Relaxed surfaces of Hf5Ge3 (P63/mcm)

Miller indices refer to the conventional cell with roughly a = 7.9 Å, c = 5.5 Å. A slab's termination, or an adsorbate's site, needn't be the most stable one. Unless it was free, the lattice is the bulk crystal's, which may come from another functional.

A (0001) slab (12 Ge and 20 Hf atoms), relaxed in PBEsol with the first 16 atoms held:
32
Lattice="7.9075 0 0 -3.9538 6.8481 0 0 0 24.6042" pbc="T T F"
Hf 1.989 0 10.244
Ge 4.822 0 10.244
Hf -0.994 1.722 10.244
Ge 1.543 2.672 10.244
Ge -2.411 4.176 10.244
Hf 2.959 5.126 10.244
Hf 3.954 2.283 11.616
Hf 0 4.565 11.616
Ge 3.085 0 12.988
Hf 5.919 0 12.988
Hf 0.994 1.722 12.988
Ge -1.543 2.672 12.988
Ge 2.411 4.176 12.988
Hf -2.959 5.126 12.988
Hf 3.954 2.283 14.36
Hf 0 4.565 14.36
Ge 3.054 0 7.433
Ge -1.527 2.645 7.433
Ge 2.427 4.203 7.433
Hf 5.935 0 7.685
Hf 0.986 1.709 7.685
Hf -2.967 5.14 7.685
Hf 3.954 2.283 8.667
Hf 0 4.565 8.667
Hf 1.941 0 15.557
Hf -0.97 1.681 15.557
Hf 2.983 5.168 15.557
Ge 4.785 0 15.873
Ge 1.561 2.704 15.873
Ge -2.393 4.144 15.873
Hf 3.954 2.283 17.058
Hf 0 4.565 17.058

A (0001) slab (24 Ge and 40 Hf atoms), relaxed in PBEsol:
64
Lattice="7.9075 0 0 0 13.6962 0 0 0 25.9762" pbc="T T F"
Hf 0.047 9.205 7.542
Hf 4 11.339 7.542
Ge 0.827 6.872 8.695
Ge 5.511 9.5 8.737
Ge 1.557 11.044 8.737
Ge 4.78 13.672 8.695
Ge 1.529 2.673 8.846
Ge 5.483 4.175 8.846
Hf 2.952 8.588 9.026
Hf 6.906 11.956 9.026
Hf 1.894 0.017 9.11
Hf 6.942 1.639 9.078
Hf 2.988 5.209 9.078
Hf 5.848 6.831 9.11
Hf 3.957 2.249 10.03
Hf 0.003 4.599 10.03
Hf 7.892 9.134 10.23
Hf 3.939 11.41 10.23
Ge 3.096 0.011 11.636
Hf 5.918 0.011 11.627
Ge 6.36 2.699 11.591
Ge 2.406 4.149 11.591
Hf 1.964 6.837 11.627
Ge 7.05 6.837 11.636
Ge 2.388 9.526 11.628
Ge 6.342 11.018 11.628
Hf 0.987 1.726 11.67
Hf 4.941 5.122 11.67
Hf 4.933 8.552 11.657
Hf 0.979 11.993 11.657
Hf 3.967 2.292 12.968
Hf 0.013 4.557 12.968
Hf 7.894 9.14 13.008
Hf 3.94 11.405 13.008
Hf 6.928 1.704 14.319
Ge 1.566 2.678 14.348
Ge 5.519 4.17 14.348
Hf 2.974 5.144 14.319
Ge 0.858 6.859 14.34
Hf 5.943 6.859 14.349
Hf 2.966 8.574 14.306
Hf 6.92 11.97 14.306
Hf 1.99 13.685 14.349
Ge 4.811 13.685 14.34
Ge 5.502 9.547 14.385
Ge 1.548 10.997 14.385
Hf 3.969 2.286 15.746
Hf 0.015 4.562 15.746
Hf 7.905 9.097 15.946
Hf 3.951 11.447 15.946
Hf 2.06 6.865 16.867
Hf 4.919 8.487 16.898
Hf 0.966 12.057 16.898
Hf 6.014 13.679 16.867
Hf 1.002 1.74 16.95
Hf 4.956 5.108 16.95
Ge 2.425 9.521 17.13
Ge 6.378 11.024 17.13
Ge 6.351 2.652 17.24
Ge 2.397 4.196 17.24
Ge 3.127 0.024 17.282
Ge 7.081 6.824 17.282
Hf 3.907 2.357 18.434
Hf 7.861 4.491 18.434

A (11-22) slab (30 Ge and 50 Hf atoms), relaxed in PBEsol:
80
Lattice="9.6254 0 0 0 13.6962 0 0 0 25.2812" pbc="T T F"
Ge 6.408 0 7.57
Ge 5.807 4.189 7.837
Ge 5.807 9.507 7.837
Hf 1.694 1.731 7.855
Hf 1.694 11.965 7.855
Hf 7.762 2.305 8.016
Hf 7.762 11.392 8.016
Hf 3.066 4.521 8.072
Hf 3.066 9.175 8.072
Ge 0.336 4.132 8.225
Ge 0.336 9.564 8.225
Hf 5.563 6.848 8.352
Hf 0.592 6.848 8.544
Ge 9.354 0 8.625
Hf 4.714 1.731 8.741
Hf 4.714 11.965 8.741
Ge 3.145 6.848 9.659
Hf 7.899 5.125 9.771
Hf 7.899 8.571 9.771
Ge 2.664 2.701 10.217
Ge 2.664 10.996 10.217
Hf 9.493 2.257 10.314
Hf 9.493 11.439 10.314
Hf 2.328 0 10.384
Hf 7.065 0 10.39
Hf 4.665 4.606 10.401
Hf 4.665 9.091 10.401
Ge 6.731 2.681 10.604
Ge 6.731 11.015 10.604
Hf 1.473 5.114 10.961
Hf 1.473 8.582 10.961
Ge 6.23 6.848 11.073
Ge 9.564 0 11.951
Hf 4.673 1.72 12.114
Hf 4.673 11.977 12.114
Ge 9.004 4.158 12.349
Ge 9.004 9.538 12.349
Hf 1.446 2.271 12.641
Hf 6.258 4.556 12.641
Hf 8.706 6.848 12.622
Hf 6.258 9.14 12.641
Hf 1.446 11.426 12.641
Hf 3.81 6.848 12.659
Ge 3.512 4.158 12.932
Ge 3.512 9.538 12.932
Hf 7.844 1.72 13.167
Hf 7.844 11.977 13.167
Ge 2.953 0 13.33
Ge 6.287 6.848 14.209
Hf 1.419 5.114 14.321
Hf 1.419 8.582 14.321
Ge 5.786 2.681 14.677
Ge 5.786 11.015 14.677
Hf 0.563 0 14.897
Hf 5.452 0 14.891
Hf 7.852 4.606 14.88
Hf 7.852 9.091 14.88
Hf 3.024 2.257 14.967
Hf 3.024 11.439 14.967
Ge 0.228 2.701 15.064
Ge 0.228 10.996 15.064
Hf 4.617 5.125 15.51
Hf 4.617 8.571 15.51
Ge 9.371 6.848 15.622
Hf 7.803 1.731 16.54
Hf 7.803 11.965 16.54
Ge 3.162 0 16.656
Hf 2.3 6.848 16.738
Hf 6.954 6.848 16.929
Ge 2.555 4.132 17.057
Ge 2.555 9.564 17.057
Hf 9.451 4.521 17.209
Hf 9.451 9.175 17.209
Hf 4.755 2.305 17.265
Hf 4.755 11.392 17.265
Hf 1.197 1.731 17.427
Ge 6.71 4.189 17.444
Ge 6.71 9.507 17.444
Hf 1.197 11.965 17.427
Ge 6.109 0 17.711

A (10-12) slab (24 Ge and 40 Hf atoms), relaxed in PBEsol:
64
Lattice="7.9075 0 0 0 14.7548 0 0 0 24.6292" pbc="T T F"
Ge 6.404 3.934 7.63
Ge 5.457 11.311 7.63
Hf 0.106 6.072 8.026
Hf 3.847 13.45 8.026
Ge 3.11 1.414 8.345
Hf 0.855 2.934 8.28
Ge 0.844 8.791 8.345
Hf 3.099 10.311 8.28
Hf 5.929 1.553 8.695
Hf 5.932 8.93 8.695
Hf 3.895 4.054 8.754
Hf 0.059 11.431 8.754
Ge 5.498 6.313 9.307
Hf 2.955 7.296 9.286
Ge 6.363 13.691 9.307
Hf 0.998 14.673 9.286
Ge 1.555 5.001 10.056
Ge 2.399 12.379 10.056
Hf 6.94 4.128 10.519
Hf 4.921 11.505 10.519
Hf 7.862 7.254 10.579
Hf 4 14.631 10.579
Ge 4.797 2.541 11.032
Ge 7.064 9.918 11.032
Hf 2.006 2.549 11.106
Hf 1.948 9.926 11.106
Hf 3.973 5.181 11.425
Hf 7.888 12.558 11.425
Hf 6.937 0.984 11.67
Hf 4.925 8.361 11.67
Ge 1.569 0.043 12.046
Ge 2.385 7.42 12.046
Ge 6.339 6.081 12.583
Ge 5.523 13.458 12.583
Hf 0.971 5.14 12.96
Hf 2.983 12.518 12.96
Hf 3.934 0.943 13.204
Hf 0.019 8.321 13.204
Hf 5.902 3.575 13.523
Hf 5.96 10.953 13.523
Ge 3.11 3.583 13.598
Ge 0.844 10.96 13.598
Hf 3.908 6.248 14.05
Hf 0.046 13.625 14.05
Hf 0.968 1.996 14.11
Hf 2.986 9.373 14.11
Ge 6.353 1.123 14.573
Ge 5.509 8.5 14.573
Hf 6.909 6.206 15.343
Ge 1.544 7.188 15.322
Hf 4.952 13.583 15.343
Ge 2.409 14.565 15.322
Hf 4.013 2.07 15.875
Hf 1.978 4.571 15.934
Hf 7.848 9.448 15.875
Hf 1.975 11.949 15.934
Hf 7.052 3.19 16.349
Ge 4.797 4.71 16.284
Hf 4.809 10.568 16.349
Ge 7.064 12.088 16.284
Hf 7.801 0.051 16.603
Hf 4.06 7.429 16.603
Ge 1.503 2.19 16.999
Ge 2.451 9.568 16.999

A (10-10) slab (12 Ge and 20 Hf atoms), relaxed in PBEsol:
32
Lattice="5.4881 0 0 0 7.9075 0 0 0 27.192" pbc="T T F"
Ge 1.372 2.388 7.472
Ge 4.116 5.52 7.472
Hf 0 0 7.898
Hf 2.744 0 7.898
Hf 4.116 2.98 8.41
Hf 1.372 4.927 8.41
Ge 4.116 0.899 10.155
Hf 1.372 1.979 10.188
Hf 4.116 5.929 10.188
Ge 1.372 7.009 10.155
Hf 4.116 2.968 11.894
Hf 1.372 4.939 11.894
Hf 0 0 12.436
Hf 2.744 0 12.436
Ge 1.372 2.415 12.851
Ge 4.116 5.493 12.851
Ge 4.116 1.539 14.341
Ge 1.372 6.368 14.341
Hf 0 3.954 14.756
Hf 2.744 3.954 14.756
Hf 1.372 0.986 15.298
Hf 4.116 6.922 15.298
Hf 4.116 1.975 17.004
Ge 1.372 3.055 17.037
Ge 4.116 4.853 17.037
Hf 1.372 5.933 17.004
Hf 1.372 0.974 18.782
Hf 4.116 6.934 18.782
Hf 0 3.954 19.294
Hf 2.744 3.954 19.294
Ge 4.116 1.566 19.72
Ge 1.372 6.341 19.72
